Relaxed point defects in AsV3Ag4Hg4O16 (Cmc21)

Each is one defect in a periodic cell, named by the atoms that it adds and removes. Nearby atoms may have rearranged, and its site needn't be the most stable one. Unless it was free, the lattice is the bulk crystal's, which may come from another functional.

O in place of one V atom (Ag16As4Hg16O65V11, charge +2, atomic moments summing to 0.9 μB), loosely relaxed in r2SCAN:
112
Lattice="0 -10.8988 0 7.1633 -5.4494 10.1892 -7.1633 -5.4494 10.1892" pbc="T T T"
O 0.349 -6.583 1.009
O 0.533 -5.327 1.437
O 0.274 -10.756 1.503
As 0.114 -1.565 1.772
Ag 0.11 -9.219 2.919
O 0.044 -2.015 3.399
Ag 0.154 -4.708 3.69
O -2.045 -10.385 3.761
O 0.033 -7.46 3.947
O -1.936 -4.957 3.922
O 2.245 -4.821 3.916
O 1.911 -10.145 3.99
Hg -1.75 -12.049 5.029
Hg 1.722 -12.016 5.057
Hg 1.735 -7.005 5.142
Hg -1.684 -7 5.241
O -1.469 -13.838 6.174
O 1.428 -13.825 6.162
O -0.004 -5.331 6.314
O -3.809 -11.9 6.499
Ag -3.807 -9.469 6.532
O -1.566 -8.959 6.477
O 3.339 -6.479 6.5
Ag -3.546 -4.003 6.499
Ag 3.461 -3.996 6.549
O -3.358 -6.41 6.575
Ag 3.336 -9.556 6.661
O 0.062 -11.177 6.761
O 1.238 -8.622 6.83
V -0.019 -3.681 6.783
O 3.917 -11.743 6.99
As -0.145 -9.545 7.18
V -3.728 -12.169 8.268
V -3.497 -6.66 8.329
V 3.435 -6.69 8.272
Ag -0.07 -6.676 8.418
O -0.03 -14.494 8.519
V 3.626 -12.192 8.626
O 4.856 -5.821 8.729
O 3.386 -13.866 8.782
O -3.726 -13.828 8.756
O -2.3 -11.48 8.808
O -3.558 -8.325 8.757
O 3.582 -8.317 8.818
O -4.964 -5.959 8.797
Ag -0.012 -12.204 8.925
O -0.244 -9.254 8.899
O -5.098 -11.354 8.994
O 2.051 -5.987 8.976
O -2.137 -5.902 9.137
O 2.222 -11.341 9.151
O 5.023 -11.766 9.705
Hg -5.358 -14.936 10.044
Hg -5.303 -9.408 9.963
Hg 5.243 -9.422 10.106
Hg 5.31 -15.265 10.176
Hg -1.785 -14.965 10.204
Hg 1.668 -14.995 10.158
Hg -1.863 -9.597 10.29
Hg 1.758 -9.628 10.315
O 5.871 -7.451 11.092
O -5.639 -7.674 11.248
O -1.536 -13.146 11.349
O 1.294 -13.116 11.276
O 1.431 -7.84 11.396
O 0.121 -16.209 11.646
O -5.803 -12.896 11.563
O -1.371 -7.622 11.624
O 3.358 -15.56 11.714
O -3.809 -15.307 11.707
Ag 4.554 -12.333 11.743
Ag -3.639 -12.175 11.678
O -3.487 -9.813 11.715
Ag -3.491 -6.776 11.732
O -0.116 -10.787 11.768
O 3.798 -10.316 11.755
Ag 3.553 -6.895 11.848
O 5.64 -14.036 11.857
As -0.083 -12.471 12.015
V 0.096 -6.963 12.1
V 3.735 -14.974 13.31
V -3.699 -15.059 13.447
O 3.816 -13.181 13.5
V 3.752 -9.817 13.485
V -3.513 -9.533 13.481
O -0.074 -12.831 13.697
O 3.658 -8.141 13.72
Ag 0.017 -15.176 13.838
O -3.55 -13.405 13.805
O 0.187 -18.072 13.892
Ag 0.141 -9.62 13.854
O -3.498 -7.87 13.962
O -2.346 -15.901 14.053
O 2.348 -10.536 14.204
O -2.138 -10.313 14.154
O 2.416 -15.419 14.271
Hg -1.793 -17.749 15.321
Hg 1.787 -17.67 15.269
Hg 1.787 -12.268 15.292
Hg -1.856 -12.197 15.258
O -1.621 -14.09 16.407
O 1.35 -8.828 16.405
O 1.224 -13.974 16.454
O -1.468 -19.584 16.611
O -0.142 -16.456 16.613
O -0.125 -11.142 16.765
V -0.197 -14.785 17.043
As -0.041 -9.475 17.117
Ag -0.094 -17.594 18.744
O 0.022 -20.046 18.833
O -0.217 -14.613 18.804
Ag -0.023 -12.229 18.89

O in place of one V atom (Ag16As4Hg16O65V11, charge -2, atomic moments summing to 0.9 μB), loosely relaxed in r2SCAN:
112
Lattice="0 -10.8988 0 7.1633 -5.4494 10.1892 -7.1633 -5.4494 10.1892" pbc="T T T"
O 0.123 -5.128 1.27
O 0.12 -10.562 1.452
V 0.095 -6.821 1.748
As 0.184 -1.327 1.817
O 0.186 -12.558 3.517
O -0.065 -7.051 3.48
Ag 0.263 -9.396 3.634
Ag 0.083 -4.061 3.598
O 2.385 -10.26 3.802
O -1.895 -10.342 3.856
O -2.051 -4.851 3.88
O 2.131 -5.015 4.004
Hg -1.807 -12.22 5.026
Hg -1.742 -6.852 5.05
Hg 1.737 -11.947 5.214
Hg 1.624 -6.85 5.328
O -1.483 -14.095 6.227
O 1.297 -14.01 6.348
O 1.309 -8.923 6.298
O -1.504 -8.748 6.355
O -3.553 -6.583 6.417
O -0.02 -5.604 6.405
O -3.664 -11.865 6.546
Ag -3.74 -9.513 6.492
Ag -3.617 -4.197 6.641
Ag 3.463 -3.943 6.64
O 3.505 -11.969 6.661
O -0.162 -11.202 6.652
O 3.523 -6.287 6.742
Ag 3.574 -9.567 6.892
V -0.086 -3.935 6.894
As -0.131 -9.517 6.984
V -3.64 -6.936 8.17
V -3.704 -12.114 8.303
V 3.469 -12.162 8.406
V 3.576 -6.583 8.46
O -3.615 -13.79 8.648
O -0.171 -14.706 8.669
O -0.084 -9.186 8.662
O -3.847 -8.59 8.71
O -4.971 -6.024 8.703
Ag -0.192 -12.294 8.811
O 3.644 -8.267 8.839
O -2.187 -6.359 8.812
O 3.456 -13.812 8.912
O -5.158 -11.466 8.909
Ag 0.042 -6.769 8.858
O 2.044 -11.377 9.008
O 4.863 -11.379 9.012
O -2.345 -11.289 8.981
O 2.135 -5.885 9.089
O 4.995 -5.826 9.092
Hg -1.83 -15.191 10.017
Hg -5.247 -15.051 10.103
Hg 5.412 -14.929 10.243
Hg -1.903 -9.587 10.247
Hg 1.79 -9.594 10.196
Hg -5.369 -9.488 10.211
Hg 5.449 -9.435 10.176
Hg 1.737 -14.969 10.327
O -1.231 -12.965 11.078
O 5.888 -13.032 11.186
O 1.485 -7.742 11.231
O -3.458 -15.42 11.33
O 1.559 -13.062 11.434
O -5.657 -13.038 11.443
O -1.28 -7.878 11.389
O 5.958 -7.539 11.392
O -5.513 -7.395 11.372
O 0.137 -16.283 11.51
Ag 3.73 -12.211 11.648
O 3.765 -9.834 11.674
Ag 3.615 -6.87 11.716
O 3.637 -15.433 11.765
O 0.158 -10.685 11.795
O -3.667 -10.13 11.781
Ag -3.368 -13.019 11.999
As 0.087 -12.369 11.963
V 0.085 -7.032 12.011
Ag -3.609 -17.328 12.356
O -1.814 -16.859 13.408
V 3.696 -9.62 13.431
V 3.797 -15.058 13.479
Ag -1.074 -14.881 13.488
V -3.657 -9.758 13.473
O -0.113 -12.865 13.609
O 0.431 -7.401 13.694
O 3.808 -13.348 13.769
O -3.741 -8.072 13.795
Ag 0.008 -9.648 13.946
O 3.647 -7.962 13.895
O 2.303 -10.466 14.027
O -4.013 -13.483 14.208
O -2.187 -10.397 14.211
O 2.484 -15.691 14.325
O -3.757 -14.84 14.581
Hg 1.81 -12.305 15.059
Hg -1.694 -17.946 15.172
Hg 1.781 -17.628 15.296
Hg -1.909 -12.207 15.327
O -1.531 -14.091 16.317
O 1.375 -19.642 16.389
O 1.277 -13.936 16.382
O -0.004 -16.41 16.639
O -0.178 -10.996 16.711
O -1.434 -19.366 16.766
V -0.088 -14.755 17.022
As -0.005 -9.367 17.142
O -0.103 -14.501 18.776
O 0.132 -20.042 18.851
Ag -0.151 -17.549 18.896
Ag -0.012 -12.152 18.888

O in place of one V atom (Ag16As4Hg16O65V11, charge -4, atomic moments summing to 0.9 μB), loosely relaxed in r2SCAN:
112
Lattice="0 -10.8988 0 7.1633 -5.4494 10.1892 -7.1633 -5.4494 10.1892" pbc="T T T"
O 0.412 -4.483 0.933
O 0.486 -5.793 1.458
O -0.558 -10.792 1.888
As -0.161 -1.522 1.864
Ag -0.086 -8.917 2.93
O 0.02 -2.188 3.444
Ag 0.109 -4.599 3.527
O 2.125 -10.586 3.724
O -2.189 -4.786 3.852
O 0.031 -6.995 3.963
O -2.523 -10.535 4.178
O 2.36 -4.818 4.161
Hg -1.825 -12.372 5.017
Hg 1.719 -12.191 5.066
Hg 1.749 -6.994 5.205
Hg -1.688 -6.861 5.151
O -1.465 -14.126 6.257
O 1.357 -13.969 6.301
O 1.445 -9.005 6.439
Ag -3.558 -9.611 6.496
Ag 3.72 -9.536 6.453
O -1.4 -8.792 6.52
O -3.357 -6.446 6.479
Ag -3.678 -4.011 6.506
O -3.764 -11.973 6.628
O 3.544 -11.894 6.648
O -0.135 -11.268 6.645
O 3.398 -6.489 6.608
Ag 3.489 -4.077 6.567
O 0.076 -5.525 6.677
As -0.015 -9.608 7.032
V -0.019 -3.867 6.97
V -3.47 -6.679 8.218
V -3.74 -12.22 8.368
V 3.458 -12.184 8.368
V 3.506 -6.712 8.357
O -0.05 -14.547 8.734
O -3.433 -13.865 8.748
O 3.368 -13.873 8.727
O 0.009 -9.277 8.746
O -3.606 -8.358 8.718
Ag 0.044 -6.855 8.723
O -4.868 -5.796 8.717
Ag -0.234 -12.21 8.795
O 3.581 -8.37 8.796
O 2.015 -11.441 8.903
O -2.467 -11.223 8.95
O -2.093 -6.025 8.92
O 4.953 -5.916 8.886
O -5.225 -11.698 9.048
O 4.824 -11.466 9.138
O 2.147 -5.978 9.069
Hg -5.144 -9.28 9.855
Ag -6.966 -12.627 9.969
Hg 5.305 -15.117 10.093
Hg 1.883 -9.597 10.147
Hg 5.396 -9.595 10.103
Hg -1.759 -14.905 10.232
Hg 1.78 -14.864 10.241
Hg -5.154 -15.297 10.306
Hg -1.717 -9.754 10.382
O -1.097 -12.815 11.016
O -5.939 -7.174 11.075
O 5.858 -13.484 11.2
O -1.395 -7.738 11.274
O 5.649 -7.745 11.32
O 1.411 -7.716 11.351
O 0.069 -16.187 11.456
O 1.698 -12.932 11.463
O 0.203 -10.57 11.749
O 3.542 -9.935 11.702
Ag -3.67 -7.005 11.658
Ag 3.549 -6.856 11.73
O -2.938 -15.727 11.846
O 3.411 -15.472 11.816
Ag 4.118 -12.252 11.763
Ag -4.269 -12.146 11.837
O -3.582 -10.041 11.818
V 0.001 -6.948 11.927
O -5.031 -14.158 11.988
As 0.209 -12.273 11.952
V -3.666 -15.131 13.377
V 3.529 -9.637 13.441
V 3.406 -15.127 13.527
V -3.479 -9.621 13.534
O -0.03 -12.727 13.586
O -0.035 -18.031 13.675
Ag -0.366 -15.087 13.679
O -3.465 -7.931 13.831
O 3.607 -13.457 13.875
Ag 0.142 -9.456 13.887
O 3.388 -7.973 13.905
O -3.571 -13.522 14.027
O 1.865 -15.648 14.11
O 2.195 -10.531 14.121
O -2.001 -10.307 14.165
O -2.383 -15.848 14.394
Hg 1.809 -12.325 15.189
Hg -1.838 -12.161 15.189
Hg -1.79 -17.724 15.34
Hg 1.692 -17.565 15.266
O 1.316 -19.584 16.244
O -1.386 -13.926 16.316
O 1.505 -13.983 16.49
O -1.473 -19.51 16.596
O -0.023 -16.369 16.558
O -0.062 -11.02 16.731
V -0.002 -14.72 16.983
As -0.008 -9.356 17.094
O -0.091 -14.479 18.684
O 0.188 -20.008 18.762
Ag 0.047 -12.128 18.919

O in place of one As atom (Ag16As3Hg16O65V12, charge +1, atomic moments summing to 1.8 μB), loosely relaxed in r2SCAN:
112
Lattice="0 -10.8988 0 7.1633 -5.4494 10.1892 -7.1633 -5.4494 10.1892" pbc="T T T"
O 0.034 -5.224 1.446
O -0.444 -11.595 1.481
O -0.038 -10.333 1.456
V 0.002 -6.943 1.817
Ag 0.025 -3.298 2.067
O 0.103 -12.254 2.633
O 0.026 -7.282 3.501
Ag 0.005 -9.565 3.759
O 2.299 -4.941 3.899
O -2.087 -10.522 3.973
O -2.302 -5.085 3.967
O 2.135 -10.45 4.065
Hg -1.806 -12.324 4.956
Hg 1.798 -12.232 5.071
Hg 1.787 -6.625 5.096
Hg -1.792 -6.71 5.15
O -1.426 -14.052 6.034
O 1.452 -14.011 6.063
O 1.422 -8.453 6.237
O -1.439 -8.465 6.287
O -0.015 -10.845 6.42
O 0.034 -5.499 6.522
Ag -3.511 -4.084 6.53
O -3.597 -11.943 6.582
O 3.643 -11.825 6.581
Ag -3.553 -9.555 6.6
Ag 3.625 -9.423 6.584
Ag 3.558 -4.018 6.579
O 3.654 -6.326 6.75
As 0.014 -9.21 6.844
V 0.012 -3.816 6.77
O -3.853 -6.29 7.031
V -3.56 -12.199 8.297
V 3.552 -12.065 8.301
O -0.015 -14.384 8.46
O 0.018 -8.999 8.549
V 3.584 -6.646 8.457
Ag 0.017 -12.079 8.566
V -3.587 -6.744 8.649
Ag 0.015 -6.611 8.74
O -3.516 -13.868 8.788
O 3.489 -13.733 8.762
O -3.427 -8.442 8.776
O 3.505 -8.332 8.76
O -5.032 -11.462 8.875
O -2.184 -11.394 8.903
O 2.159 -11.268 8.888
O 5.007 -11.332 8.923
O 2.152 -5.866 9.054
O -2.133 -5.959 9.158
O 4.981 -6.01 9.279
O -4.933 -6.259 9.738
Hg -5.207 -14.923 10.039
Hg 5.193 -14.805 10.011
Hg -5.112 -9.809 10.142
Hg -1.704 -9.58 10.145
Hg -1.701 -15.057 10.229
Hg 1.708 -15.022 10.208
Hg 1.761 -9.453 10.161
Hg 5.106 -9.729 10.25
O -1.435 -13.189 11.252
O 1.402 -13.194 11.292
O -5.782 -13.138 11.3
O 5.739 -13.075 11.325
O -1.248 -7.742 11.281
O 1.549 -7.613 11.385
O 0 -10.819 11.531
O 0.009 -16.176 11.664
O -3.614 -15.594 11.844
O 3.622 -15.51 11.77
Ag -3.643 -12.472 11.758
Ag 3.59 -12.428 11.805
O -3.105 -10.292 11.849
Ag 3.856 -6.872 11.802
Ag -4.16 -6.817 11.835
As -0.024 -12.475 11.911
O 3.099 -10.23 11.884
O -5.131 -8.671 11.903
O 5.198 -8.597 12
V 0.076 -6.973 12.009
V -3.483 -9.636 13.411
V 3.618 -15.217 13.503
V 3.442 -9.767 13.527
V -3.581 -15.174 13.568
O -0.057 -12.737 13.6
Ag 0.026 -9.662 13.672
O -3.424 -7.867 13.667
O 0.001 -18.203 13.756
Ag 0.025 -15.116 13.87
O 3.64 -13.566 13.913
O -3.595 -13.501 13.902
O 3.372 -8.091 13.932
O 2.206 -15.92 14.153
O -2.171 -15.847 14.23
O 2.092 -10.465 14.403
O -2.155 -10.225 14.381
Hg -1.744 -17.821 15.265
Hg 1.722 -17.793 15.311
Hg 1.786 -12.318 15.334
Hg -1.771 -12.166 15.288
O 1.478 -14.091 16.42
O -1.372 -13.98 16.427
O -0.02 -16.451 16.607
O -1.401 -19.482 16.733
O 1.432 -19.548 16.66
O -0.031 -11.061 16.873
V 0.017 -14.791 17.075
As 0.013 -9.403 17.214
Ag -0.046 -17.587 18.795
O 0.04 -14.592 18.8
O 0.044 -20.076 18.937
Ag -0.013 -12.285 18.941

O in place of one As atom (Ag16As3Hg16O65V12, charge -1, atomic moments summing to 1.8 μB), loosely relaxed in r2SCAN:
112
Lattice="0 -10.8988 0 7.1633 -5.4494 10.1892 -7.1633 -5.4494 10.1892" pbc="T T T"
O -0.213 -1.105 0.851
O -0.321 -10.671 1.185
O -0.048 -5.411 1.574
V 0.01 -7.106 1.824
Ag 0.052 -3.721 2.962
Ag 0.056 -10.115 3.507
O -0.017 -7.493 3.518
O 2.229 -10.332 3.785
O -2.118 -10.285 3.864
O -1.853 -4.685 3.895
O 0.065 -12.74 3.989
O 2.317 -5.017 3.956
Hg 1.659 -6.832 5.052
Hg -1.763 -6.744 5.077
Hg 1.707 -12.432 5.218
Hg -1.709 -12.322 5.203
O 1.283 -8.719 6.265
O -1.541 -8.668 6.367
O 3.335 -11.954 6.514
O -3.522 -11.89 6.528
O -3.786 -6.424 6.544
O -0.169 -5.838 6.548
Ag 3.489 -4.102 6.468
O -1.501 -14.27 6.56
Ag -3.732 -9.463 6.553
Ag 3.46 -9.533 6.586
O 3.397 -6.472 6.633
Ag -3.682 -4.044 6.617
O 1.279 -14.386 6.653
O -0.122 -11.073 6.699
As -0.126 -9.397 6.954
V -0.155 -4.2 7.161
V 3.419 -12.182 8.294
V -3.646 -12.085 8.297
V -3.69 -6.731 8.31
V 3.464 -6.712 8.361
Ag -0.108 -12.34 8.731
O -0.056 -9.091 8.663
O -3.626 -8.382 8.743
O 3.417 -13.843 8.793
O -3.724 -13.722 8.772
O 4.855 -11.467 8.812
O -5.089 -11.232 8.823
O 3.466 -8.389 8.776
Ag -0.053 -6.739 8.834
O -2.272 -5.984 8.808
O -0.174 -14.765 8.962
O -2.266 -11.398 9.002
O 2.071 -11.383 9.007
O 4.93 -5.999 8.967
O -5.063 -6.002 9.136
O 2.109 -5.932 9.057
Hg 5.198 -14.92 9.943
Hg -5.358 -14.991 10.101
Hg 5.401 -9.442 10.139
Hg -1.778 -9.455 10.167
Hg 1.836 -9.536 10.209
Hg 1.752 -14.923 10.279
Hg -5.275 -9.724 10.306
Hg -1.766 -15.135 10.373
O 5.781 -13.204 11.24
O -1.175 -7.528 11.201
O -5.697 -13.213 11.294
O -1.21 -13.017 11.416
O 1.625 -7.694 11.428
O 1.609 -12.999 11.474
Ag -3.521 -12.392 11.606
O 3.918 -9.757 11.625
O 5.948 -7.315 11.577
Ag 3.705 -6.692 11.646
O -3.428 -15.525 11.666
Ag 3.75 -12.159 11.711
O 0.184 -10.613 11.703
O 0.236 -16.123 11.758
O 3.562 -15.251 11.757
O -3.139 -10.145 11.79
Ag -4.264 -6.749 11.873
As 0.174 -12.283 12.041
O -5.4 -8.561 11.993
V 0.183 -6.928 12.02
V -3.495 -15.096 13.428
V 3.86 -9.482 13.413
V 3.663 -14.954 13.488
V -3.454 -9.71 13.465
O 0.072 -18.165 13.751
O -3.516 -13.427 13.792
O 0.159 -12.578 13.761
O 3.725 -7.826 13.847
Ag 0.031 -15.017 13.894
O 3.753 -13.26 13.919
Ag 0.14 -9.597 13.884
O -3.375 -8.039 13.855
O 2.486 -10.288 13.986
O -2.121 -15.82 14.185
O 2.268 -15.643 14.269
O -2.062 -10.401 14.283
Hg -1.81 -17.736 15.219
Hg 1.816 -17.607 15.216
Hg 1.827 -12.211 15.195
Hg -1.861 -12.26 15.29
O 1.332 -19.501 16.342
O -1.524 -19.483 16.548
O -1.565 -14.044 16.451
O -0.143 -16.476 16.636
O 1.237 -14.08 16.593
O -0.02 -10.973 16.651
As -0.058 -9.318 17.032
V -0.177 -14.834 17.135
O -0.008 -19.958 18.728
Ag -0.035 -12.206 18.664
Ag -0.088 -17.559 18.903
O -0.22 -14.589 18.913

O in place of one As atom (Ag16As3Hg16O65V12, charge -3, atomic moments summing to 1.9 μB), loosely relaxed in r2SCAN:
112
Lattice="0 -10.8988 0 7.1633 -5.4494 10.1892 -7.1633 -5.4494 10.1892" pbc="T T T"
O 0.368 -10.743 0.687
O -0.153 -5.491 1.491
V -0.006 -7.146 1.819
O 0.886 -11.117 1.9
Ag -0.08 -3.665 2.798
O -0.005 -7.467 3.561
Ag 0.228 -9.919 3.73
O -1.982 -10.248 3.755
O 2.172 -4.988 3.812
O -2.154 -4.832 3.929
O -0.034 -12.738 4.015
O 2.457 -10.245 4.141
Hg -1.769 -6.81 5.042
Hg 1.614 -6.735 5.081
Hg -1.727 -12.357 5.204
Hg 1.654 -12.442 5.205
O -1.575 -8.741 6.33
O 1.221 -8.677 6.305
Ag 3.543 -4.026 6.437
O -3.488 -12.01 6.479
Ag -3.802 -9.527 6.482
Ag 3.425 -9.503 6.51
O -3.597 -6.481 6.532
Ag -3.675 -4.125 6.528
O 1.298 -14.412 6.616
O -1.502 -14.337 6.589
O 3.319 -11.972 6.551
O 3.325 -6.409 6.583
O -0.163 -5.878 6.595
O -0.087 -11.078 6.765
As -0.16 -9.403 6.984
V -0.128 -4.233 7.167
V -3.614 -12.152 8.246
V 3.401 -12.145 8.318
V -3.635 -6.835 8.264
V 3.397 -6.678 8.317
O -3.531 -8.507 8.642
Ag -0.129 -12.4 8.726
O -0.127 -9.06 8.694
O 3.343 -8.358 8.691
O -3.591 -13.79 8.845
O 3.438 -13.77 8.837
O -5.062 -11.333 8.777
O -2.281 -11.377 8.882
O 4.855 -11.348 8.867
Ag -0.102 -6.712 8.919
O -5.114 -6.206 8.905
O 4.864 -5.97 8.909
O -0.148 -14.806 8.951
O 2.037 -11.381 8.988
O -2.327 -6.005 8.959
O 2.053 -5.891 9.008
Hg -5.222 -14.902 9.8
Hg 5.267 -15.092 10.04
Hg 5.269 -9.623 10.016
Hg 1.808 -9.473 10.195
Hg -1.792 -9.417 10.195
Hg 1.752 -14.952 10.304
Hg -5.201 -9.836 10.284
Hg -1.779 -15.159 10.424
O -1.243 -12.948 11.113
O 5.935 -8.014 11.092
O 5.784 -13.392 11.265
O -5.694 -13.152 11.338
O 1.35 -7.616 11.307
O -1.446 -7.424 11.382
O 1.544 -13.019 11.461
Ag -3.558 -12.373 11.586
O 0.142 -10.604 11.625
O -3.514 -15.513 11.729
Ag 3.791 -12.271 11.692
O 0.126 -16.051 11.797
O 3.494 -15.444 11.77
O 3.462 -10.009 11.792
Ag -4.192 -6.739 11.843
Ag 4.413 -6.638 11.775
As 0.082 -12.28 11.937
O -2.978 -10.19 11.856
O -5.181 -8.632 11.928
V 0.014 -6.87 12.05
V -3.592 -9.624 13.426
V -3.395 -15.062 13.477
V 3.706 -15.034 13.477
V 3.586 -9.583 13.474
O -0.075 -12.566 13.623
O -3.379 -13.379 13.739
O 3.617 -7.876 13.734
O 0.041 -18.192 13.776
O 3.678 -13.339 13.847
Ag -0.172 -9.622 13.807
Ag 0.254 -14.944 13.896
O -3.5 -7.964 13.915
O -1.94 -15.771 14.1
O 2.161 -10.196 14.272
O 2.42 -15.778 14.375
O -2.306 -10.293 14.446
Hg 1.833 -17.778 15.126
Hg -1.822 -17.634 15.228
Hg 1.766 -12.111 15.18
Hg -1.874 -12.203 15.336
O 1.241 -13.956 16.188
O -1.601 -13.993 16.52
O -0.052 -10.872 16.53
O 1.393 -19.374 16.622
O -1.479 -19.337 16.575
O -0.084 -16.38 16.619
V -0.086 -14.708 17.007
As -0.061 -9.276 17.054
O 0.134 -14.485 18.701
O -0.08 -19.974 18.758
Ag -0.101 -17.543 18.783
Ag 0.177 -12.577 19.852

O in place of one As atom (Ag16As3Hg16O65V12, charge -5), loosely relaxed in r2SCAN:
112
Lattice="0 -10.8988 0 7.1633 -5.4494 10.1892 -7.1633 -5.4494 10.1892" pbc="T T T"
O 0.43 -9.807 1.074
O 0.526 -11.152 1.589
V -0.099 -6.974 1.882
O -0.44 -5.331 1.867
Ag -0.124 -3.388 2.81
Ag 0.07 -10.011 3.617
O -0.061 -7.583 3.572
O -2.204 -10.292 3.847
O 2.145 -5.089 3.789
O -0.014 -12.504 4.038
O 2.353 -10.309 4.067
O -2.53 -4.989 4.211
Hg -1.771 -6.922 5.048
Hg 1.648 -6.841 5.031
Hg 1.719 -12.442 5.22
Hg -1.737 -12.35 5.202
O -1.454 -8.785 6.366
O 1.351 -8.69 6.353
Ag 3.621 -4.078 6.428
O -1.414 -14.329 6.545
O -3.458 -11.936 6.466
Ag -3.697 -9.481 6.498
Ag -3.593 -4.189 6.523
O 1.378 -3.549 6.545
O 3.398 -11.947 6.559
Ag 3.56 -9.517 6.55
O -3.634 -6.556 6.601
O 3.367 -6.456 6.599
O -0.132 -5.893 6.58
O 0.031 -11.117 6.768
As -0.024 -9.448 7.002
V -0.052 -4.24 7.13
V -3.55 -12.156 8.217
V 3.493 -12.167 8.316
V -3.675 -6.815 8.348
V 3.385 -6.7 8.331
O -3.582 -13.833 8.719
Ag -0.016 -12.413 8.726
O -4.975 -11.328 8.745
O -0.023 -9.135 8.713
O -3.473 -8.487 8.747
O 3.342 -8.386 8.714
O 3.546 -13.81 8.776
O 4.948 -11.35 8.826
Ag -0.186 -6.771 8.801
O -0.065 -14.766 8.9
O -2.189 -11.438 8.878
O 1.982 -5.941 8.945
O 2.138 -11.427 9.02
O -5.136 -6.217 8.991
O 4.792 -5.958 8.977
O -2.374 -5.898 8.977
Hg -5.178 -14.7 9.889
Hg 5.299 -9.647 10.016
Hg 5.477 -15.126 10.136
Hg 1.857 -14.958 10.202
Hg -1.825 -9.478 10.183
Hg 1.845 -9.452 10.232
Hg -5.204 -9.865 10.301
Hg -1.711 -15.187 10.432
O 5.803 -8.023 11.105
O -1.039 -7.502 11.06
O 5.746 -13.147 11.176
O -1.302 -13.012 11.181
O -5.757 -12.612 11.277
O 1.499 -13.049 11.427
O 1.727 -7.499 11.439
O 0.106 -10.638 11.525
Ag -3.558 -12.444 11.633
O 0.19 -16.022 11.725
O 3.567 -15.341 11.681
Ag 3.722 -12.287 11.707
Ag 4.076 -6.798 11.67
O -3.496 -15.462 11.771
Ag -4.416 -6.651 11.804
As 0.057 -12.298 11.92
O -2.897 -10.264 11.912
O 3.435 -10.017 11.854
O -5.023 -8.737 11.984
V 0.235 -6.846 11.966
V 3.56 -15.053 13.427
V -3.681 -9.646 13.391
V -3.47 -15.079 13.512
O -0.078 -12.542 13.613
V 3.395 -9.632 13.552
O 0.006 -18.184 13.653
Ag -0.379 -9.59 13.712
Ag 0.098 -14.901 13.867
O -3.5 -13.397 13.854
O 3.528 -13.383 13.908
O 3.534 -7.947 13.883
O -3.571 -8.011 13.992
O 2.185 -15.872 14.098
O 1.862 -10.207 14.14
O -2.017 -15.774 14.171
O -2.384 -10.331 14.47
Hg -1.823 -17.686 15.16
Hg 1.763 -17.736 15.171
Hg 1.754 -12.101 15.223
Hg -1.867 -12.219 15.346
O 1.378 -14.032 16.23
O -1.405 -19.383 16.464
O 1.463 -19.44 16.538
O -0.009 -16.459 16.512
O -1.474 -14.009 16.51
O -0.017 -10.925 16.557
V 0.017 -14.796 16.988
As -0.003 -9.304 17.007
O -0.045 -19.945 18.691
O 0.204 -14.689 18.675
Ag -0.023 -17.563 18.804
Ag 0.213 -12.551 20.053
